Relaxed structures from a DFT study of the (111)[1-10] symmetric tilt grain boundary in C11b MoSi2

They can include metastable forms and reference structures, such as a clean host or a free molecule. Learned potentials proposed many of the starting structures, and made any amorphous part.

One form of the boundary (44 Mo and 88 Si atoms), relaxed in r2SCAN:
132
Lattice="9.056 0 0 2.264 8.1394 0 0 0 24.5247" pbc="T T T"
Si 3.951 4.129 0.001
Si 6.224 2.838 0.289
Si 1.699 2.84 0.382
Mo 3.951 1.594 0.683
Mo 8.492 1.588 0.68
Si 1.694 0.361 1.125
Si 6.221 0.351 1.058
Si 6.22 7.237 1.456
Si 10.756 7.225 1.452
Mo 3.943 5.99 1.804
Mo 8.485 5.983 1.77
Si 1.683 4.721 2.209
Si 6.195 4.729 2.158
Si 8.493 3.42 2.479
Si 3.96 3.461 2.51
Mo 6.22 2.211 2.726
Mo 1.706 2.219 2.863
Si 3.924 0.966 3.305
Si 8.529 0.967 3.33
Si 8.519 7.824 3.66
Si 3.975 7.896 3.838
Mo 6.207 6.597 3.922
Mo 10.751 6.57 3.967
Si 8.232 5.186 4.144
Si 3.997 5.28 4.294
Si 1.718 3.917 4.91
Si 6.273 1.756 5.018
Mo 4.04 2.845 4.958
Mo 8.421 2.852 4.969
Si 6.134 4.284 5.26
Si 9.577 5.836 6.004
Si 7.368 7.221 6.019
Si 2.907 7.281 6.028
Mo 2.822 0.273 6.389
Mo 7.347 0.187 6.489
Si 0.645 1.542 6.714
Si 5.021 1.524 6.954
Si 2.766 2.827 7.108
Si 7.315 2.789 7.204
Mo 5.107 3.999 7.649
Mo 9.637 4.028 7.595
Si 2.873 5.264 7.902
Si 7.323 5.272 7.882
Si 5.095 6.541 8.118
Si 9.645 6.527 8.341
Mo 2.843 7.787 8.579
Mo 7.38 7.768 8.608
Si 2.827 0.883 8.923
Si 7.368 0.888 8.963
Si 9.625 2.138 9.338
Si 5.09 2.167 9.378
Mo 2.815 3.396 9.71
Mo 7.371 3.401 9.708
Si 9.626 4.639 10.093
Si 5.09 4.665 10.059
Si 2.837 5.925 10.416
Si 7.356 5.916 10.437
Mo 5.094 7.17 10.778
Mo 9.626 7.168 10.817
Si 0.569 0.268 11.151
Si 5.097 0.26 11.152
Si 2.832 1.54 11.504
Si 7.364 1.535 11.54
Mo 5.102 2.781 11.875
Mo 9.623 2.779 11.883
Si 2.828 4.021 12.237
Si 7.369 4.011 12.263
Si 5.096 5.301 12.551
Si 9.621 5.3 12.644
Mo 7.369 6.546 12.945
Mo 2.828 6.551 12.942
Si 5.099 7.788 13.32
Si 9.626 7.779 13.388
Si 0.564 0.914 13.714
Si 5.1 0.902 13.718
Mo 2.835 2.157 14.033
Mo 7.377 2.149 14.066
Si 5.125 3.411 14.421
Si 9.637 3.418 14.471
Si 2.827 4.719 14.742
Si 7.36 4.679 14.773
Mo 5.1 5.928 14.989
Mo 9.614 5.92 15.125
Si 2.791 7.172 15.592
Si 7.396 7.174 15.568
Si 2.801 0.315 15.922
Si 7.345 0.244 16.1
Mo 5.113 1.542 16.184
Mo 0.569 1.569 16.23
Si 3.088 2.953 16.406
Si 7.323 2.859 16.556
Si 9.602 4.222 17.172
Mo 2.899 5.287 17.231
Mo 7.28 5.295 17.221
Si 5.047 6.383 17.281
Si 5.186 3.855 17.522
Si 3.952 0.919 18.281
Si 8.413 0.859 18.29
Si 1.743 2.303 18.266
Mo 8.498 7.866 18.651
Mo 3.973 7.953 18.752
Si 10.675 6.597 18.977
Si 6.299 6.615 19.217
Si 8.554 5.312 19.371
Si 4.005 5.351 19.466
Mo 1.683 4.111 19.858
Mo 6.213 4.141 19.911
Si 3.997 2.867 20.145
Si 8.447 2.875 20.165
Si 6.225 1.599 20.38
Si 1.675 1.612 20.603
Mo 8.477 0.352 20.842
Mo 3.94 0.372 20.87
Si 3.952 7.251 21.226
Si 8.493 7.256 21.186
Si 1.695 6.001 21.6
Si 6.23 5.972 21.64
Mo 3.949 4.738 21.971
Mo 8.505 4.743 21.973
Si 6.23 3.475 22.321
Si 1.694 3.5 22.355
Si 3.964 2.224 22.699
Si 8.483 2.214 22.678
Mo 6.226 0.969 23.041
Mo 1.694 0.971 23.079
Si 6.223 7.88 23.415
Si 10.751 7.872 23.413
Si 3.956 6.605 23.802
Si 8.488 6.6 23.767
Mo 1.697 5.36 24.145
Mo 6.218 5.358 24.138
Si 8.492 4.118 24.5

One form of the boundary (22 Mo and 44 Si atoms), relaxed in r2SCAN:
66
Lattice="4.528 0 0 -2.264 8.1394 0 0 0 24.4941" pbc="T T T"
Si 0.532 3.778 0.016
Si 2.794 2.51 0.386
Mo 0.529 1.268 0.742
Si 2.795 0.034 1.116
Si -1.728 6.884 1.49
Mo 0.532 5.638 1.81
Si 2.795 4.405 2.235
Si 0.532 3.144 2.575
Mo 2.79 1.903 2.917
Si 0.511 0.618 3.307
Si 0.544 7.464 3.611
Mo -1.72 6.262 3.93
Si 0.546 5.012 4.481
Si 2.822 3.85 4.87
Mo 0.525 2.483 5.055
Si 2.623 1.107 5.291
Si -1.701 7.932 6.022
Mo 0.575 6.874 6.088
Si 3.951 1.797 7.124
Si 1.782 3.226 7.099
Mo -0.562 4.304 7.538
Si 1.79 5.617 7.892
Si -0.606 6.882 8.233
Mo 1.74 8.123 8.72
Si 1.733 1.219 9.036
Si -0.528 2.515 9.433
Mo 1.735 3.736 9.709
Si -0.53 4.993 10.042
Si 1.723 6.232 10.462
Mo -0.533 7.489 10.812
Si 3.997 0.596 11.199
Si 1.734 1.874 11.559
Mo -0.531 3.125 11.916
Si 1.732 4.362 12.263
Si -0.53 5.63 12.633
Mo 1.735 6.872 12.989
Si -0.531 8.106 13.364
Si 3.992 1.256 13.737
Mo 1.732 2.502 14.057
Si -0.531 3.734 14.482
Si 1.732 4.996 14.822
Mo -0.526 6.237 15.164
Si 1.753 7.521 15.554
Si 1.72 0.676 15.858
Mo 3.984 1.877 16.177
Si 1.718 3.127 16.729
Si -0.558 4.289 17.117
Mo 1.739 5.656 17.302
Si -0.359 7.032 17.538
Si 3.965 0.207 18.269
Mo 1.689 1.266 18.335
Si 0.482 4.914 19.346
Si -1.687 6.342 19.371
Mo 2.826 3.835 19.785
Si 0.474 2.523 20.139
Si 2.87 1.257 20.48
Mo 0.524 0.016 20.967
Si 0.531 6.921 21.283
Si 2.792 5.624 21.68
Mo 0.529 4.404 21.956
Si 2.794 3.146 22.289
Si 0.541 1.907 22.709
Mo 2.797 0.65 23.059
Si -1.733 7.543 23.446
Si 0.53 6.266 23.806
Mo 2.795 5.015 24.163

One form of the boundary (22 Mo and 44 Si atoms), relaxed in r2SCAN:
66
Lattice="4.528 0 0 -2.264 8.1394 0 0 0 24.6565" pbc="T T T"
Si -0.489 4.135 0.357
Si 1.774 2.858 0.66
Mo 4.036 1.602 1.032
Si 1.774 0.362 1.445
Si 1.784 7.231 1.828
Mo -0.491 5.993 2.157
Si 1.769 4.74 2.562
Si -0.502 3.468 2.87
Mo 1.771 2.222 3.096
Si 4.034 0.973 3.629
Si -0.44 7.83 4.214
Mo 1.787 6.594 4.332
Si -0.475 5.273 4.622
Mo -0.532 2.864 5.341
Si 1.757 1.863 5.413
Si 1.632 4.404 5.751
Si -1.704 7.243 6.473
Mo 2.773 0.259 6.902
Si 0.472 1.518 7.342
Si 2.757 2.796 7.611
Mo 0.515 3.982 8.056
Si 2.765 5.241 8.289
Si 0.492 6.489 8.563
Mo -1.754 7.761 9.016
Si 2.756 0.864 9.39
Si 0.495 2.151 9.797
Mo 2.748 3.387 10.152
Si 0.481 4.647 10.487
Si 2.749 5.904 10.836
Mo 0.487 7.153 11.212
Si 0.49 0.246 11.58
Si 2.753 1.525 11.956
Mo 0.489 2.766 12.307
Si 2.753 4.005 12.686
Si 0.49 5.281 12.988
Mo -1.772 6.538 13.36
Si 0.49 7.778 13.773
Si 0.48 0.909 14.156
Mo 2.755 2.146 14.485
Si 0.495 3.399 14.89
Si 2.766 4.671 15.199
Mo 0.493 5.917 15.424
Si -1.77 7.166 15.957
Si 2.704 0.31 16.542
Mo 0.477 1.545 16.66
Si 2.739 2.867 16.95
Mo 2.796 5.275 17.669
Si 0.507 6.276 17.741
Si 0.632 3.735 18.079
Si 3.968 0.897 18.802
Mo -0.509 7.88 19.23
Si 1.792 6.622 19.67
Si -0.493 5.343 19.94
Mo 1.749 4.157 20.384
Si -0.501 2.898 20.618
Si 1.772 1.65 20.891
Mo 4.018 0.378 21.345
Si -0.492 7.275 21.718
Si 1.769 5.988 22.126
Mo -0.484 4.752 22.48
Si 1.783 3.492 22.815
Si -0.485 2.235 23.164
Mo 1.777 0.986 23.54
Si 1.774 7.893 23.909
Si -0.489 6.614 24.284
Mo 1.775 5.373 24.636

One form of the boundary (22 Mo and 44 Si atoms), relaxed in r2SCAN:
66
Lattice="4.528 0 0 -2.264 8.1394 0 0 0 24.6564" pbc="T T T"
Mo 0.487 7.153 0.015
Si 2.749 5.904 0.391
Si 0.481 4.647 0.739
Mo 2.748 3.387 1.074
Si 0.495 2.151 1.429
Si 2.756 0.864 1.836
Mo -1.754 7.761 2.21
Si 0.492 6.489 2.663
Si 2.766 5.241 2.937
Mo 0.515 3.982 3.17
Si 2.757 2.796 3.615
Si 0.472 1.518 3.885
Mo 2.773 0.26 4.324
Si -1.704 7.243 4.753
Si 1.632 4.404 5.475
Si 1.757 1.863 5.814
Mo -0.532 2.864 5.886
Si -0.475 5.273 6.604
Mo 1.787 6.595 6.895
Si -0.44 7.83 7.013
Si 4.034 0.974 7.598
Mo 1.771 2.223 8.13
Si -0.502 3.468 8.356
Si 1.769 4.74 8.664
Mo -0.491 5.994 9.069
Si 1.784 7.231 9.398
Si 1.774 0.362 9.781
Mo 4.036 1.602 10.194
Si 1.774 2.858 10.566
Si -0.488 4.135 10.869
Mo 1.775 5.373 11.247
Si -0.489 6.614 11.599
Si 1.774 7.893 11.974
Mo 1.777 0.986 12.343
Si -0.485 2.235 12.719
Si 1.783 3.492 13.068
Mo -0.484 4.752 13.402
Si 1.769 5.988 13.757
Si -0.492 7.275 14.165
Mo 4.018 0.378 14.538
Si 1.772 1.65 14.992
Si -0.502 2.898 15.265
Mo 1.749 4.157 15.498
Si -0.493 5.343 15.943
Si 1.792 6.621 16.213
Mo -0.509 7.88 16.652
Si 3.968 0.896 17.081
Si 0.632 3.735 17.804
Si 0.507 6.276 18.142
Mo 2.796 5.275 18.214
Si 2.739 2.866 18.932
Mo 0.477 1.545 19.223
Si 2.704 0.31 19.341
Si -1.77 7.166 19.926
Mo 0.493 5.917 20.458
Si 2.766 4.671 20.684
Si 0.495 3.399 20.993
Mo 2.755 2.146 21.397
Si 0.48 0.909 21.726
Si 0.49 7.778 22.11
Mo -1.772 6.537 22.522
Si 0.49 5.281 22.894
Si 2.752 4.004 23.197
Mo 0.489 2.766 23.575
Si 2.753 1.525 23.927
Si 0.49 0.246 24.302

One form of the boundary (42 Mo and 84 Si atoms), relaxed in r2SCAN:
126
Lattice="9.056 0 0 2.264 8.1394 0 0 0 23.7973" pbc="T T T"
Mo 2.254 6.255 0.024
Mo 6.795 6.26 0.016
Si 4.528 5.022 0.392
Si 9.051 5.019 0.389
Si 2.267 3.748 0.76
Si 6.785 3.744 0.756
Mo 4.53 2.5 1.123
Mo 9.05 2.497 1.116
Si 6.789 1.245 1.483
Si 2.264 1.257 1.5
Si 6.784 8.131 1.838
Si 11.303 8.126 1.834
Mo 4.524 6.909 2.116
Mo 9.041 6.875 2.204
Si 2.267 5.618 2.61
Si 6.765 5.624 2.574
Si 9.096 4.323 2.94
Si 4.547 4.339 2.957
Mo 2.287 3.097 3.225
Mo 6.799 3.104 3.22
Si 4.552 1.886 3.704
Si 9.08 1.892 3.691
Si 6.743 0.616 4.101
Si 2.247 0.666 4.149
Mo 6.762 7.53 4.327
Mo 2.206 7.58 4.326
Si 4.401 6.281 4.451
Si 8.942 6.12 4.584
Si 8.246 3.787 5.291
Mo 5.634 4.418 5.448
Si 3.002 3.782 5.587
Si 2.37 6.125 6.279
Si 6.914 6.273 6.399
Mo 4.56 7.52 6.534
Mo 9.109 7.587 6.532
Si 4.542 0.641 6.733
Si 9.105 0.637 6.737
Si 2.243 1.874 7.151
Si 6.762 1.896 7.181
Mo 4.519 3.109 7.628
Mo 9.032 3.093 7.635
Si 2.219 4.326 7.928
Si 6.784 4.341 7.922
Si 9.057 5.621 8.248
Si 4.551 5.625 8.282
Mo 2.278 6.876 8.658
Mo 6.798 6.907 8.736
Si 4.536 8.124 9.029
Si 9.073 8.129 9.02
Si 4.532 1.25 9.385
Si 9.054 1.251 9.356
Mo 2.266 2.497 9.731
Mo 6.792 2.502 9.745
Si 4.537 3.744 10.107
Si 9.054 3.748 10.098
Si 2.269 5.019 10.471
Si 6.791 5.022 10.476
Mo 4.526 6.261 10.845
Mo 9.065 6.253 10.828
Si 2.264 7.499 11.2
Si 6.799 7.505 11.226
Si 6.8 0.629 11.535
Si 2.262 0.643 11.558
Mo 4.525 1.88 11.915
Mo 9.066 1.884 11.923
Si 2.269 3.121 12.287
Si 6.792 3.117 12.29
Si 4.535 4.395 12.654
Si 9.053 4.391 12.659
Mo 2.27 5.643 13.014
Mo 6.79 5.639 13.021
Si 4.531 6.894 13.382
Si 9.056 6.882 13.399
Si 0.017 0.014 13.732
Si 4.536 0.009 13.736
Mo 6.796 1.23 14.015
Mo 2.279 1.264 14.102
Si 4.555 2.515 14.472
Si 9.053 2.521 14.509
Si 2.224 3.816 14.839
Si 6.773 3.801 14.856
Mo 4.521 5.035 15.118
Mo 9.033 5.042 15.123
Si 2.24 6.248 15.59
Si 6.768 6.254 15.603
Si 4.577 7.524 16
Si 9.073 7.473 16.047
Mo 4.558 0.609 16.226
Mo 9.114 0.56 16.224
Si 6.919 1.858 16.349
Si 2.378 2.019 16.483
Si 3.074 4.353 17.19
Mo 5.686 3.721 17.347
Si 8.318 4.358 17.485
Si 8.95 2.014 18.178
Si 4.406 1.866 18.298
Mo 2.211 0.552 18.43
Mo 6.76 0.62 18.433
Si 2.215 7.503 18.635
Si 6.778 7.499 18.631
Si 9.077 6.266 19.049
Si 4.558 6.244 19.08
Mo 2.288 5.046 19.534
Mo 6.801 5.03 19.527
Si 4.536 3.798 19.82
Si 9.101 3.813 19.826
Si 2.263 2.519 20.147
Si 6.769 2.515 20.181
Mo 4.522 1.232 20.634
Mo 9.042 1.264 20.557
Si 2.247 0.011 20.918
Si 6.784 0.015 20.928
Si 2.266 6.889 21.255
Si 6.788 6.89 21.283
Mo 4.528 5.638 21.643
Mo 9.054 5.643 21.63
Si 2.266 4.392 21.997
Si 6.783 4.395 22.006
Si 4.529 3.117 22.375
Si 9.051 3.121 22.37
Mo 2.255 1.886 22.727
Mo 6.794 1.878 22.744
Si 4.521 0.635 23.125
Si 9.056 0.64 23.099
Si 4.52 7.51 23.434
Si 9.058 7.497 23.457

The cleaved cell (22 Mo and 44 Si atoms, net moment 0.8 μB), relaxed in r2SCAN:
66
Lattice="4.528 0 0 -2.264 8.1394 0 0 0 37.4941" pbc="T T F"
Si 3.717 1.836 7.001
Si 1.685 3.236 7.165
Mo -0.534 4.334 7.591
Si 1.736 5.602 7.88
Si -0.545 6.874 8.232
Mo 1.736 8.136 8.62
Si 1.718 1.216 8.764
Si -0.517 2.512 9.356
Mo 1.733 3.749 9.69
Si -0.53 4.987 10.012
Si 1.734 6.252 10.405
Mo -0.528 7.484 10.74
Si 4 0.595 11.09
Si 1.739 1.858 11.461
Mo -0.529 3.116 11.844
Si 1.736 4.363 12.205
Si -0.529 5.635 12.558
Mo 1.736 6.874 12.924
Si -0.529 8.107 13.289
Si 3.996 1.253 13.657
Mo 1.735 2.498 13.984
Si -0.528 3.732 14.407
Si 1.734 4.996 14.75
Mo -0.523 6.236 15.098
Si 1.756 7.523 15.478
Si 1.724 0.676 15.785
Mo 3.987 1.877 16.106
Si 1.721 3.125 16.653
Si -0.555 4.292 17.036
Mo 1.742 5.656 17.232
Si -0.357 7.032 17.467
Si 3.969 0.209 18.193
Mo 1.694 1.266 18.264
Si 0.489 4.905 19.27
Si -1.687 6.339 19.299
Mo 2.834 3.83 19.713
Si 0.483 2.518 20.072
Si 2.879 1.25 20.404
Mo 0.533 0.011 20.899
Si 0.541 6.915 21.213
Si 2.802 5.62 21.607
Mo 0.539 4.4 21.884
Si 2.805 3.142 22.217
Si 0.552 1.904 22.635
Mo 2.809 0.644 22.99
Si -1.721 7.535 23.377
Si 0.542 6.255 23.738
Mo 2.805 5.013 24.092
Si 0.543 3.775 24.443
Si 2.805 2.508 24.803
Mo 0.541 1.263 25.156
Si 2.806 0.014 25.523
Si -1.721 6.879 25.925
Mo 0.542 5.627 26.254
Si 2.806 4.397 26.636
Si 0.541 3.137 27.014
Mo 2.806 1.884 27.307
Si 0.542 0.647 27.706
Si 0.542 7.499 28.067
Mo -1.722 6.295 28.379
Si 0.541 5.056 28.925
Si 2.806 3.723 29.141
Mo 0.542 2.471 29.433
Si 2.805 1.244 29.788
Si -1.721 8.087 30.159
Mo 0.543 6.979 30.493
